Relaxed point defects in Cs3NbO4 (P21/m)

Each is one defect in a periodic cell, named by the atoms that it adds and removes. Nearby atoms may have rearranged, and its site needn't be the most stable one. Unless it was free, the lattice is the bulk crystal's, which may come from another functional.

One interstitial O atom (Cs6Nb2O9), relaxed in r2SCAN with the lattice free:
17
Lattice="-0.0228 -6.669 0.0037 -6.9616 -0.0233 0.404 -6.3262 -0.0277 -8.4007" pbc="T T T"
Cs -11.764 -1.675 -7.879
O -10.427 -4.987 -6.721
Cs -8.268 -1.613 -6.412
O -5.993 -3.478 -6.256
O -5.98 -6.472 -6.246
Nb -4.914 -4.969 -5.964
O -4.311 -4.956 -4.219
Cs -8.287 -4.962 -3.952
Cs -5.005 -1.643 -3.843
O -8.891 -1.649 -3.607
Nb -8.371 -1.638 -1.862
O -7.254 -3.086 -1.584
O -7.261 -0.19 -1.575
Cs -4.978 -4.986 -1.438
O -2.923 -2.369 -1.051
O -2.98 -0.872 -1.111
Cs -1.525 -4.936 0.066
